Relaxed point defects in BNH2C4 (R3m)

Each is one defect in a periodic cell, named by the atoms that it adds and removes. Nearby atoms may have rearranged, and its site needn't be the most stable one. Unless it was free, the lattice is the bulk crystal's, which may come from another functional.

H in place of one C atom (B16C63H33N16, charge -1), loosely relaxed in r2SCAN+rVV10:
128
Lattice="-10.045 0 0 -5.0225 -8.6992 0 -5.0225 2.8997 9.9904" pbc="T T T"
N -11.485 -7.88 0.026
N -8.976 -3.531 0.02
B -7.717 -2.785 0.027
B -6.482 -0.644 0.03
N -7.707 -1.365 0.107
B -9.01 -0.616 0.481
H -9.125 -0.569 1.705
H -11.257 -6.554 2.637
H -8.738 -6.553 2.634
H -13.732 -6.475 2.624
H -6.251 -6.472 2.622
H -12.502 -4.359 2.649
H -4.972 -4.35 2.645
H -6.249 -2.204 2.648
H -3.705 -2.209 2.644
H -7.572 -0.057 2.645
H -4.98 -0.033 2.633
H -2.374 -0.05 2.631
H -9.996 -4.381 2.652
H -7.49 -4.353 2.652
H -11.236 -2.208 2.658
H -8.746 -2.204 2.67
C -11.258 -6.563 3.742
C -8.732 -6.564 3.74
C -16.275 -6.489 3.727
C -13.753 -6.487 3.729
C -13.751 -2.2 3.749
C -12.417 -0.028 3.734
C -7.564 -0.028 3.743
C -4.973 -0.026 3.737
H -9.98 0.57 3.748
C -15.017 -4.351 3.75
C -12.501 -4.367 3.755
C -9.995 -4.396 3.757
C -7.488 -4.366 3.757
C -11.234 -2.22 3.763
C -8.753 -2.225 3.77
C -6.239 -2.199 3.753
C -12.53 -7.272 4.225
C -9.995 -7.283 4.228
C -7.456 -7.273 4.218
C -15.011 -7.153 4.188
C -13.753 -5.068 4.236
C -11.254 -5.112 4.239
C -8.736 -5.114 4.238
C -6.234 -5.07 4.236
C -12.504 -2.937 4.248
C -4.972 -2.913 4.241
C -6.245 -0.758 4.24
C -3.698 -0.757 4.23
C -9.995 -2.959 4.258
C -7.482 -2.937 4.258
C -11.255 -0.852 4.289
C -8.722 -0.855 4.298
C -9.993 1.432 5.74
C -16.273 -5.098 5.792
C -13.761 -5.096 5.792
C -11.252 -5.115 5.795
C -8.737 -5.117 5.794
C -15.017 -2.923 5.798
C -12.504 -2.933 5.803
C -9.995 -2.948 5.811
C -7.485 -2.935 5.81
C -13.751 -0.75 5.784
C -11.232 -0.769 5.79
C -8.758 -0.769 5.796
C -6.234 -0.751 5.792
C -12.495 1.418 5.771
C -7.493 1.42 5.777
C -4.971 1.417 5.782
C -11.238 0.697 6.243
C -8.752 0.698 6.247
C -17.523 -5.836 6.276
C -15.017 -5.827 6.268
C -12.512 -5.833 6.277
C -9.995 -5.839 6.282
C -16.27 -3.654 6.29
C -13.763 -3.651 6.288
C -11.254 -3.668 6.293
C -8.739 -3.671 6.295
C -15.015 -1.472 6.275
C -12.508 -1.485 6.293
C -9.996 -1.499 6.307
C -7.48 -1.486 6.298
C -13.754 0.698 6.266
C -6.234 0.699 6.27
H -11.22 0.711 7.348
H -17.526 -5.85 7.38
H -9.988 -5.85 7.386
H -15.019 -5.842 7.373
H -12.513 -5.843 7.382
H -16.262 -3.658 7.395
H -13.769 -3.652 7.393
H -11.258 -3.678 7.398
H -8.737 -3.684 7.399
H -15.011 -1.461 7.38
H -12.518 -1.477 7.398
H -9.999 -1.501 7.41
H -7.473 -1.48 7.402
H -13.748 0.707 7.371
H -8.775 0.712 7.352
H -6.235 0.707 7.374
N -17.763 -2.802 9.913
N -10.23 -2.798 9.916
B -16.512 -2.08 9.93
B -11.482 -2.079 9.943
B -8.972 -2.08 9.912
N -16.513 -0.636 9.907
N -11.484 -0.633 9.944
N -8.976 -0.631 9.913
B -10.232 0.094 9.934
B -7.719 0.091 9.908
N -10.23 1.542 9.945
N -7.728 1.539 9.912
B -8.977 2.263 9.942
B -6.453 2.252 9.945
N -19.021 -4.95 9.978
N -13.996 -4.983 9.977
N -11.485 -4.983 9.986
B -17.782 -4.263 9.966
B -15.258 -4.261 9.987
B -12.732 -4.261 9.981
B -10.214 -4.258 9.959
N -15.254 -2.806 9.967
N -12.741 -2.806 9.978
B -13.997 -2.075 9.986
B -15.259 0.111 9.953
N -15.278 1.528 9.955

H in place of one C atom (B16C63H33N16, charge +2, atomic moments summing to 0.6 μB), loosely relaxed in r2SCAN+rVV10:
128
Lattice="-10.045 0 0 -5.0225 -8.6992 0 -5.0225 2.8997 9.9904" pbc="T T T"
N -5.02 -5.806 0.002
N -3.76 -3.63 0.01
N -2.507 -1.45 0.002
H -6.445 -2.072 2.52
H -13.813 -6.531 2.625
H -11.309 -6.521 2.619
H -8.781 -6.526 2.614
H -6.269 -6.547 2.618
H -7.517 -4.361 2.606
H -12.572 -4.343 2.631
H -10.05 -4.343 2.619
H -4.99 -4.253 2.644
H -11.291 -2.168 2.619
H -8.824 -2.171 2.613
H -3.809 -2.234 2.622
H -10.048 0.005 2.625
H -7.555 0.034 2.614
H -5.006 -0.003 2.602
H -2.481 0.011 2.613
C -6.386 -2.105 3.619
C -16.316 -6.557 3.719
C -13.821 -6.551 3.727
C -11.3 -6.523 3.724
C -8.788 -6.523 3.718
C -15.05 -4.579 3.688
C -12.555 -4.352 3.734
C -10.045 -4.351 3.723
C -7.529 -4.347 3.708
C -8.812 -2.167 3.715
C -13.596 -2.067 3.672
C -11.28 -2.148 3.72
C -12.521 0.014 3.715
C -10.04 0 3.729
C -7.55 0.022 3.716
C -5.023 0 3.704
H -5.438 -2.64 3.866
C -15.067 -7.253 4.233
C -10.04 -7.251 4.209
C -12.549 -7.238 4.229
C -7.541 -7.244 4.224
C -11.297 -5.076 4.222
C -8.783 -5.075 4.21
C -6.27 -5.053 4.236
C -10.051 -2.913 4.23
C -7.54 -2.897 4.199
C -11.296 -0.722 4.23
C -8.79 -0.724 4.219
C -6.286 -0.715 4.197
C -3.781 -0.742 4.23
C -13.806 -5.049 4.262
C -12.583 -2.921 4.259
C -16.313 -5.085 5.787
C -13.808 -5.088 5.81
C -11.295 -5.079 5.778
C -8.783 -5.078 5.765
C -12.547 -2.897 5.807
C -10.039 -2.902 5.776
C -7.525 -2.894 5.754
C -13.799 -0.732 5.781
C -11.292 -0.725 5.784
C -8.786 -0.727 5.772
C -6.279 -0.734 5.752
C -12.553 1.447 5.773
C -10.041 1.441 5.786
C -7.529 1.445 5.777
C -5.017 1.445 5.764
C -15.049 -2.915 6.115
C -7.528 -1.453 6.249
C -17.578 -5.804 6.26
C -15.065 -5.81 6.281
C -12.543 -5.811 6.277
C -10.038 -5.804 6.259
C -16.337 -3.637 6.29
C -13.781 -3.645 6.337
C -11.287 -3.631 6.274
C -8.78 -3.628 6.251
C -10.037 -1.454 6.266
C -15.065 -1.435 6.282
C -12.548 -1.448 6.277
C -13.809 0.724 6.257
C -11.3 0.723 6.269
C -8.782 0.719 6.267
C -6.27 0.718 6.251
H -17.58 -5.806 7.364
H -15.076 -5.818 7.384
H -12.536 -5.818 7.38
H -10.031 -5.809 7.363
H -16.464 -3.701 7.394
H -13.651 -3.72 7.438
H -11.279 -3.632 7.378
H -8.769 -3.623 7.356
H -10.032 -1.454 7.37
H -7.522 -1.455 7.353
H -12.547 -1.435 7.38
H -15.074 -1.297 7.386
H -13.81 0.723 7.361
H -11.305 0.724 7.372
H -8.779 0.714 7.371
H -6.268 0.704 7.355
N -18.83 -5.077 9.984
N -16.319 -5.079 9.971
N -13.807 -5.08 9.974
N -11.298 -5.081 9.987
B -17.574 -4.354 9.978
B -15.063 -4.356 9.969
B -12.551 -4.355 9.978
B -10.041 -4.358 9.984
N -17.576 -2.903 9.981
N -15.061 -2.905 9.96
N -12.552 -2.904 9.974
B -16.317 -2.183 9.974
B -13.807 -2.178 9.969
B -11.297 -2.18 9.98
B -8.787 -2.182 9.986
N -16.322 -0.732 9.981
N -13.81 -0.728 9.971
N -11.295 -0.729 9.985
B -15.067 -0.006 9.978
B -12.552 -0.007 9.974
B -10.038 -0.006 9.983
B -7.528 -0.001 9.986
N -15.06 1.444 9.984
N -12.553 1.443 9.976
N -10.044 1.444 9.987
B -13.806 2.172 9.979
B -11.299 2.17 9.975
B -8.787 2.169 9.98
B -6.269 2.168 9.984

H in place of one C atom (B16C63H33N16, charge -2, atomic moments summing to 0.7 μB), loosely relaxed in r2SCAN+rVV10:
128
Lattice="-10.045 0 0 -5.0225 -8.6992 0 -5.0225 2.8997 9.9904" pbc="T T T"
N -11.492 -7.878 0.014
N -8.984 -3.524 0.016
B -7.722 -2.781 0.018
B -6.489 -0.643 0.017
N -7.713 -1.361 0.084
B -9.011 -0.61 0.481
H -9.108 -0.563 1.701
H -11.25 -6.554 2.645
H -8.74 -6.552 2.643
H -13.74 -6.505 2.632
H -6.239 -6.501 2.63
H -4.97 -4.364 2.647
H -11.25 -2.216 2.649
H -3.71 -2.209 2.646
H -4.976 -0.037 2.645
H -2.437 -0.049 2.637
H -12.505 -4.368 2.651
H -9.993 -4.378 2.652
H -7.481 -4.363 2.653
H -8.726 -2.211 2.662
H -6.239 -2.205 2.651
H -7.51 -0.054 2.651
C -8.733 -6.561 3.748
C -16.271 -6.515 3.736
C -13.754 -6.514 3.738
C -12.465 -0.045 3.744
C -11.252 -6.561 3.751
C -15.014 -4.366 3.754
C -12.505 -4.372 3.758
C -9.992 -4.384 3.757
C -7.479 -4.373 3.759
C -13.755 -2.205 3.754
C -11.248 -2.205 3.757
C -8.732 -2.213 3.765
C -6.229 -2.204 3.758
C -7.511 -0.042 3.754
C -4.97 -0.036 3.751
H -9.991 0.497 3.842
C -12.517 -7.28 4.228
C -9.992 -7.284 4.232
C -7.466 -7.281 4.221
C -15.009 -7.175 4.211
C -13.75 -5.085 4.236
C -11.251 -5.108 4.237
C -8.734 -5.108 4.236
C -6.232 -5.086 4.236
C -12.501 -2.938 4.241
C -9.992 -2.937 4.241
C -7.48 -2.94 4.249
C -4.97 -2.922 4.24
C -6.228 -0.753 4.24
C -3.711 -0.754 4.232
C -11.283 -0.82 4.256
C -8.681 -0.828 4.274
C -16.27 -5.102 5.793
C -13.761 -5.102 5.792
C -11.249 -5.109 5.793
C -8.735 -5.11 5.792
C -15.015 -2.926 5.798
C -12.504 -2.93 5.798
C -9.993 -2.934 5.793
C -7.481 -2.931 5.804
C -13.756 -0.752 5.79
C -11.245 -0.767 5.769
C -8.742 -0.766 5.781
C -6.229 -0.753 5.796
C -12.496 1.417 5.773
C -9.992 1.43 5.755
C -7.488 1.419 5.779
C -4.969 1.417 5.787
C -11.241 0.692 6.245
C -17.524 -5.835 6.276
C -15.016 -5.83 6.278
C -12.507 -5.832 6.276
C -9.993 -5.834 6.279
C -16.271 -3.655 6.287
C -13.76 -3.654 6.283
C -11.249 -3.658 6.283
C -8.738 -3.66 6.285
C -15.015 -1.473 6.28
C -12.507 -1.48 6.292
C -9.996 -1.484 6.278
C -7.479 -1.481 6.299
C -13.754 0.698 6.273
C -8.746 0.694 6.251
C -6.231 0.698 6.275
H -17.529 -5.847 7.38
H -15.017 -5.833 7.384
H -12.507 -5.839 7.381
H -9.986 -5.841 7.383
H -16.263 -3.659 7.392
H -13.763 -3.655 7.388
H -11.249 -3.665 7.388
H -8.743 -3.67 7.389
H -15.01 -1.47 7.385
H -12.533 -1.488 7.4
H -10.001 -1.486 7.384
H -7.453 -1.492 7.406
H -13.749 0.708 7.377
H -11.231 0.703 7.352
H -8.761 0.707 7.357
H -6.229 0.708 7.38
N -17.771 -2.794 9.91
N -10.24 -2.792 9.916
B -16.518 -2.078 9.93
B -11.491 -2.072 9.944
B -8.983 -2.075 9.912
N -16.52 -0.634 9.909
N -11.488 -0.627 9.945
N -8.982 -0.625 9.919
B -10.238 0.101 9.935
B -7.726 0.096 9.909
N -10.234 1.548 9.942
N -7.734 1.544 9.911
B -8.982 2.269 9.943
N -14.007 -4.976 9.973
N -11.491 -4.976 9.982
N -19.025 -4.944 9.968
B -17.787 -4.255 9.96
B -15.268 -4.254 9.979
B -12.741 -4.259 9.98
B -10.218 -4.253 9.954
N -15.257 -2.799 9.963
N -12.748 -2.804 9.978
B -14 -2.066 9.983
B -15.268 0.118 9.957
N -15.284 1.536 9.959
B -6.46 2.258 9.95

H in place of one B atom (B15C64H33N16, charge -2), loosely relaxed in r2SCAN+rVV10:
128
Lattice="-10.045 0 0 -5.0225 -8.6992 0 -5.0225 2.8997 9.9904" pbc="T T T"
N -8.791 -7.969 0.022
B -7.54 -7.245 0.007
N -5.025 -5.792 0.008
N -11.288 -3.639 0.005
B -3.775 -0.732 0.033
B -1.269 -0.734 0.023
B -3.759 -5.024 0.136
N -2.512 -1.455 0.098
B -2.542 -2.951 0.173
N -3.697 -3.665 0.394
H -13.814 -6.517 2.625
H -11.305 -6.521 2.627
H -8.792 -6.521 2.625
H -6.279 -6.518 2.624
H -12.572 -4.341 2.624
H -10.049 -4.345 2.625
H -7.533 -4.344 2.62
H -5.014 -4.33 2.618
H -11.306 -2.177 2.624
H -8.79 -2.174 2.623
H -6.271 -2.179 2.619
H -3.778 -2.192 2.62
H -10.045 0.004 2.623
H -7.536 0.002 2.624
H -5.027 -0.001 2.622
H -2.516 0.001 2.623
C -13.813 -6.521 3.729
C -11.302 -6.523 3.731
C -8.792 -6.522 3.729
C -6.28 -6.522 3.728
C -12.558 -4.348 3.727
C -10.047 -4.348 3.73
C -7.535 -4.347 3.724
C -5.024 -4.346 3.722
C -11.304 -2.175 3.728
C -8.79 -2.173 3.728
C -6.279 -2.174 3.723
C -3.77 -2.175 3.723
C -10.047 0.002 3.728
C -7.535 0.001 3.729
C -5.025 0.001 3.726
C -2.513 0.001 3.727
C -15.069 -7.247 4.217
C -12.56 -7.248 4.219
C -10.046 -7.25 4.217
C -7.536 -7.248 4.217
C -13.815 -5.07 4.218
C -11.304 -5.07 4.219
C -8.79 -5.071 4.217
C -6.279 -5.07 4.215
C -12.56 -2.899 4.218
C -10.047 -2.896 4.219
C -7.534 -2.897 4.216
C -5.025 -2.897 4.218
C -11.302 -0.724 4.216
C -8.792 -0.723 4.218
C -6.28 -0.725 4.216
C -3.771 -0.725 4.215
C -16.325 -5.073 5.771
C -13.814 -5.073 5.773
C -11.302 -5.073 5.774
C -8.792 -5.072 5.773
C -15.07 -2.897 5.772
C -12.558 -2.897 5.773
C -10.047 -2.897 5.775
C -7.537 -2.897 5.772
C -13.812 -0.723 5.771
C -11.303 -0.721 5.77
C -8.793 -0.722 5.774
C -6.282 -0.723 5.773
C -12.557 1.452 5.773
C -10.049 1.451 5.773
C -7.536 1.452 5.775
C -5.026 1.454 5.773
C -17.582 -5.796 6.261
C -15.07 -5.797 6.262
C -12.559 -5.796 6.264
C -10.047 -5.796 6.264
C -16.326 -3.622 6.26
C -13.814 -3.622 6.262
C -11.304 -3.622 6.264
C -8.792 -3.622 6.263
C -15.07 -1.446 6.26
C -12.558 -1.447 6.263
C -10.049 -1.446 6.266
C -7.538 -1.447 6.263
C -13.815 0.728 6.26
C -11.303 0.727 6.266
C -8.793 0.728 6.265
C -6.281 0.728 6.263
H -17.58 -5.8 7.365
H -15.071 -5.802 7.366
H -12.559 -5.798 7.369
H -10.046 -5.797 7.369
H -16.327 -3.623 7.365
H -13.812 -3.622 7.366
H -11.302 -3.62 7.368
H -8.792 -3.619 7.368
H -15.069 -1.445 7.365
H -12.544 -1.439 7.366
H -10.06 -1.432 7.37
H -7.54 -1.446 7.368
H -13.812 0.726 7.364
H -11.296 0.709 7.369
H -8.799 0.722 7.369
H -6.282 0.725 7.367
N -11.37 -0.76 9.628
B -12.532 -0.049 9.81
B -11.311 -2.123 9.861
H -10.084 0.463 9.939
N -12.569 1.447 9.871
N -10.052 1.527 9.941
B -13.807 2.17 9.945
B -11.304 2.173 9.915
N -18.839 -5.072 9.974
N -16.332 -5.068 9.951
N -11.305 -5.076 9.981
B -15.072 -4.354 9.98
B -17.579 -4.341 9.961
B -10.05 -4.323 9.982
N -17.57 -2.913 9.988
N -15.068 -2.909 9.979
N -12.572 -2.915 9.966
B -16.325 -2.184 9.988
B -13.813 -2.179 9.964
N -13.836 -0.732 9.953
B -15.075 -0.014 9.974
N -15.07 1.448 9.977

H in place of one B atom (B15C64H33N16, charge -1, atomic moments summing to 0.8 μB), loosely relaxed in r2SCAN+rVV10:
128
Lattice="-10.045 0 0 -5.0225 -8.6992 0 -5.0225 2.8997 9.9904" pbc="T T T"
H -13.816 -6.519 2.624
H -11.305 -6.52 2.625
H -8.793 -6.52 2.625
H -6.281 -6.519 2.625
H -12.564 -4.343 2.623
H -10.049 -4.344 2.625
H -7.534 -4.343 2.622
H -5.027 -4.337 2.62
H -11.305 -2.172 2.625
H -8.792 -2.171 2.624
H -6.277 -2.176 2.621
H -3.776 -2.176 2.622
H -10.049 0.004 2.626
H -7.537 0.003 2.624
H -5.027 0.002 2.624
H -2.516 0.004 2.625
C -13.815 -6.52 3.729
C -11.304 -6.521 3.73
C -8.793 -6.521 3.73
C -6.281 -6.521 3.73
C -12.56 -4.346 3.728
C -10.048 -4.346 3.73
C -7.537 -4.345 3.727
C -5.026 -4.345 3.724
C -11.304 -2.172 3.73
C -8.792 -2.171 3.729
C -6.281 -2.172 3.725
C -3.771 -2.172 3.726
C -10.049 0.003 3.731
C -7.536 0.003 3.729
C -5.026 0.002 3.728
C -2.515 0.004 3.73
C -15.07 -7.246 4.218
C -12.561 -7.247 4.218
C -10.049 -7.247 4.217
C -7.537 -7.245 4.218
C -13.817 -5.069 4.216
C -11.305 -5.07 4.217
C -8.791 -5.069 4.217
C -6.281 -5.069 4.216
C -12.561 -2.895 4.216
C -10.048 -2.895 4.218
C -7.537 -2.895 4.217
C -5.026 -2.896 4.216
C -11.306 -0.722 4.218
C -8.792 -0.721 4.218
C -6.282 -0.723 4.217
C -3.771 -0.723 4.217
C -16.325 -5.071 5.771
C -13.815 -5.071 5.772
C -11.304 -5.071 5.773
C -8.792 -5.071 5.773
C -15.071 -2.897 5.772
C -12.558 -2.897 5.772
C -10.048 -2.895 5.774
C -7.538 -2.896 5.772
C -13.815 -0.72 5.772
C -11.302 -0.722 5.774
C -8.794 -0.721 5.773
C -6.281 -0.721 5.772
C -12.559 1.453 5.774
C -10.048 1.453 5.774
C -7.537 1.454 5.773
C -5.026 1.454 5.773
C -17.582 -5.795 6.26
C -15.07 -5.796 6.26
C -12.56 -5.795 6.261
C -10.048 -5.795 6.261
C -16.327 -3.621 6.26
C -13.815 -3.62 6.26
C -11.303 -3.621 6.262
C -8.793 -3.621 6.261
C -15.071 -1.447 6.259
C -12.56 -1.446 6.261
C -10.048 -1.446 6.266
C -7.537 -1.445 6.261
C -13.816 0.73 6.261
C -11.304 0.728 6.263
C -8.792 0.729 6.263
C -6.282 0.729 6.261
H -17.58 -5.796 7.365
H -15.07 -5.799 7.365
H -12.56 -5.796 7.366
H -10.048 -5.796 7.366
H -16.327 -3.622 7.365
H -13.814 -3.622 7.365
H -11.303 -3.621 7.367
H -8.792 -3.62 7.366
H -15.07 -1.447 7.364
H -12.555 -1.445 7.366
H -10.048 -1.439 7.37
H -7.54 -1.445 7.365
H -13.814 0.728 7.366
H -11.298 0.723 7.367
H -8.797 0.724 7.368
H -6.282 0.727 7.366
N -18.834 -5.095 9.979
N -16.331 -5.058 9.979
N -13.808 -5.058 9.976
N -11.305 -5.094 9.979
B -17.584 -4.354 9.979
B -12.556 -4.352 9.981
B -10.047 -4.37 9.981
B -15.069 -4.347 9.978
N -17.576 -2.919 9.983
N -15.071 -2.901 9.981
N -12.563 -2.918 9.981
N -10.048 -2.938 9.983
B -16.33 -2.179 9.98
B -13.809 -2.182 9.983
B -11.294 -2.183 9.982
B -8.803 -2.189 9.986
N -11.353 -0.795 9.984
N -8.736 -0.799 9.988
N -16.326 -0.731 9.982
N -13.815 -0.735 9.98
B -15.068 -0.012 9.981
B -12.521 -0.015 9.981
B -7.571 -0.011 9.981
H -10.05 0.522 9.963
N -15.07 1.437 9.979
N -12.549 1.447 9.976
N -7.545 1.448 9.978
N -10.046 1.554 9.962
B -13.805 2.154 9.98
B -11.3 2.194 9.971
B -8.794 2.195 9.974
B -6.288 2.156 9.977

H in place of one N atom (B16C64H33N15, charge +2), loosely relaxed in r2SCAN+rVV10:
128
Lattice="-10.045 0 0 -5.0225 -8.6992 0 -5.0225 2.8997 9.9904" pbc="T T T"
H -13.815 -6.518 2.628
H -11.296 -6.516 2.628
H -8.796 -6.516 2.628
H -6.277 -6.518 2.629
H -12.558 -4.343 2.629
H -10.046 -4.347 2.628
H -7.535 -4.343 2.629
H -5.024 -4.344 2.628
H -11.303 -2.168 2.627
H -8.789 -2.168 2.627
H -6.28 -2.168 2.626
H -3.768 -2.168 2.627
H -10.046 0.006 2.628
H -7.535 0.004 2.627
H -5.024 0.004 2.629
H -2.513 0.004 2.628
C -13.812 -6.519 3.736
C -11.3 -6.519 3.741
C -8.792 -6.519 3.741
C -6.279 -6.519 3.737
C -12.557 -4.344 3.739
C -10.045 -4.345 3.74
C -7.534 -4.344 3.739
C -5.023 -4.344 3.735
C -11.301 -2.171 3.736
C -8.79 -2.171 3.736
C -6.279 -2.17 3.734
C -3.768 -2.17 3.735
C -10.045 0.004 3.736
C -7.534 0.004 3.736
C -5.024 0.003 3.738
C -2.512 0.004 3.737
C -15.068 -7.244 4.219
C -12.558 -7.245 4.219
C -10.046 -7.245 4.221
C -7.535 -7.244 4.219
C -13.814 -5.069 4.22
C -11.302 -5.068 4.221
C -8.79 -5.068 4.221
C -6.279 -5.068 4.219
C -12.558 -2.893 4.22
C -10.046 -2.893 4.22
C -7.534 -2.893 4.22
C -5.024 -2.893 4.218
C -11.302 -0.72 4.22
C -8.791 -0.72 4.22
C -6.28 -0.721 4.221
C -3.768 -0.72 4.221
C -16.323 -5.073 5.778
C -13.812 -5.072 5.778
C -11.301 -5.072 5.779
C -8.79 -5.072 5.779
C -15.067 -2.898 5.775
C -12.556 -2.897 5.779
C -10.045 -2.897 5.777
C -7.535 -2.898 5.779
C -13.811 -0.722 5.778
C -11.3 -0.721 5.777
C -8.79 -0.721 5.777
C -6.278 -0.721 5.779
C -12.557 1.453 5.777
C -10.045 1.452 5.776
C -7.533 1.453 5.777
C -5.023 1.454 5.78
C -17.58 -5.796 6.262
C -15.068 -5.796 6.26
C -12.557 -5.796 6.262
C -10.046 -5.795 6.264
C -16.322 -3.621 6.257
C -13.813 -3.621 6.259
C -11.301 -3.621 6.262
C -8.791 -3.622 6.262
C -15.068 -1.448 6.257
C -12.556 -1.446 6.26
C -10.046 -1.446 6.259
C -7.535 -1.446 6.259
C -13.813 0.729 6.262
C -11.302 0.729 6.261
C -8.79 0.729 6.26
C -6.279 0.729 6.262
H -17.58 -5.8 7.37
H -15.068 -5.8 7.369
H -12.555 -5.8 7.371
H -10.045 -5.795 7.372
H -16.316 -3.619 7.37
H -13.819 -3.619 7.371
H -11.297 -3.622 7.371
H -8.794 -3.622 7.37
H -15.067 -1.453 7.37
H -12.553 -1.446 7.369
H -10.045 -1.447 7.368
H -7.537 -1.446 7.368
H -13.811 0.729 7.37
H -11.301 0.727 7.369
H -8.789 0.727 7.368
H -6.28 0.729 7.37
N -18.832 -5.088 9.979
N -16.337 -5.083 9.976
N -13.795 -5.085 9.975
N -11.301 -5.086 9.979
B -15.064 -4.601 9.968
B -17.604 -4.372 9.977
B -12.529 -4.372 9.977
B -10.043 -4.365 9.979
N -17.574 -2.923 9.978
N -12.564 -2.924 9.979
N -10.049 -2.917 9.981
H -15.054 -2.85 9.97
B -11.28 -2.173 9.981
B -8.816 -2.177 9.98
B -16.477 -2.089 9.974
B -13.672 -2.101 9.976
N -16.314 -0.726 9.977
N -13.822 -0.733 9.979
N -11.302 -0.736 9.984
N -8.787 -0.74 9.983
B -15.066 0.014 9.979
B -12.537 0.001 9.981
B -10.044 -0.017 9.983
B -7.558 0.006 9.98
N -15.065 1.437 9.983
N -12.56 1.437 9.983
N -10.047 1.434 9.981
N -7.528 1.442 9.982
B -11.307 2.127 9.98
B -8.786 2.124 9.979
B -13.814 2.163 9.981
B -6.272 2.165 9.981

H in place of one N atom (B16C64H33N15, charge -2), loosely relaxed in r2SCAN+rVV10:
128
Lattice="-10.045 0 0 -5.0225 -8.6992 0 -5.0225 2.8997 9.9904" pbc="T T T"
N -6.31 -7.995 0.025
N -3.728 -3.647 0.016
N -10.057 -1.491 0.019
N -5.011 -1.427 0.021
B -5.058 -7.276 0.117
N -7.473 -5.789 0.106
N -4.996 -5.822 0.137
B -6.235 -5.077 0.145
B -3.716 -5.114 0.126
N -8.731 -3.6 0.089
N -6.227 -3.615 0.135
B -4.971 -2.887 0.055
B -8.809 -0.762 0.131
B -6.278 -0.69 0.14
N -13.872 -8.021 0.183
N -11.35 -7.972 0.184
B -12.615 -7.306 0.222
N -12.562 -5.875 0.201
B -7.497 -2.89 0.155
N -7.528 -1.449 0.182
H -13.82 -6.529 2.624
H -11.299 -6.516 2.621
H -8.816 -6.516 2.621
H -6.295 -6.529 2.626
H -12.558 -4.358 2.62
H -10.058 -4.367 2.621
H -7.557 -4.354 2.626
H -5.037 -4.355 2.62
H -11.308 -2.175 2.622
H -8.806 -2.176 2.627
H -6.298 -2.174 2.619
H -3.775 -2.173 2.616
H -10.058 0.002 2.629
H -7.549 0.005 2.626
H -5.038 0.015 2.62
H -2.521 0.005 2.623
C -13.824 -6.527 3.727
C -11.313 -6.526 3.725
C -8.802 -6.525 3.725
C -6.291 -6.526 3.73
C -12.567 -4.352 3.724
C -10.057 -4.351 3.726
C -7.547 -4.35 3.729
C -5.035 -4.351 3.723
C -11.312 -2.176 3.726
C -8.803 -2.176 3.73
C -6.291 -2.176 3.723
C -3.779 -2.176 3.721
C -10.058 -0.001 3.733
C -7.548 -0.001 3.729
C -5.036 0.001 3.724
C -2.523 0 3.728
C -15.08 -7.249 4.22
C -12.57 -7.25 4.218
C -10.057 -7.249 4.217
C -7.548 -7.249 4.218
C -13.825 -5.077 4.213
C -11.312 -5.075 4.217
C -8.802 -5.076 4.219
C -6.291 -5.076 4.217
C -12.569 -2.9 4.213
C -10.059 -2.901 4.218
C -7.546 -2.899 4.218
C -5.036 -2.9 4.21
C -11.314 -0.727 4.218
C -8.802 -0.726 4.221
C -6.292 -0.726 4.213
C -3.78 -0.725 4.212
C -16.336 -5.073 5.771
C -13.823 -5.076 5.766
C -11.314 -5.077 5.772
C -8.802 -5.076 5.775
C -15.081 -2.902 5.763
C -12.571 -2.904 5.768
C -10.057 -2.903 5.774
C -7.545 -2.904 5.772
C -13.826 -0.726 5.768
C -11.315 -0.726 5.774
C -8.801 -0.727 5.776
C -6.29 -0.725 5.767
C -12.569 1.448 5.774
C -10.058 1.45 5.776
C -7.545 1.449 5.772
C -5.036 1.449 5.772
C -17.591 -5.8 6.264
C -15.08 -5.797 6.261
C -12.57 -5.8 6.261
C -10.058 -5.8 6.263
C -13.827 -3.628 6.255
C -11.315 -3.626 6.261
C -8.801 -3.626 6.265
C -6.29 -3.624 6.26
C -12.571 -1.453 6.257
C -10.059 -1.452 6.262
C -7.544 -1.452 6.261
C -5.038 -1.451 6.254
C -11.314 0.725 6.264
C -8.802 0.725 6.263
C -6.29 0.724 6.261
C -3.781 0.723 6.261
H -17.585 -5.797 7.369
H -15.077 -5.782 7.365
H -12.575 -5.795 7.365
H -10.06 -5.802 7.368
H -16.304 -3.61 7.371
H -13.84 -3.63 7.356
H -11.32 -3.625 7.366
H -8.796 -3.624 7.371
H -15.088 -1.463 7.355
H -12.577 -1.456 7.36
H -10.059 -1.453 7.368
H -7.529 -1.456 7.365
H -13.827 0.716 7.366
H -11.314 0.723 7.369
H -8.8 0.725 7.367
H -6.288 0.715 7.365
H -14.221 -2.426 8.736
B -13.692 -2.123 9.759
N -16.241 -0.865 9.848
N -13.88 -4.962 9.852
B -15.273 -4.065 9.882
B -16.159 -2.528 9.896
B -7.456 -0.08 9.911
N -7.532 1.432 9.905
B -8.805 2.251 9.913
B -12.589 -4.328 9.973
B -15.047 -0.063 9.964
B -6.285 2.152 9.966
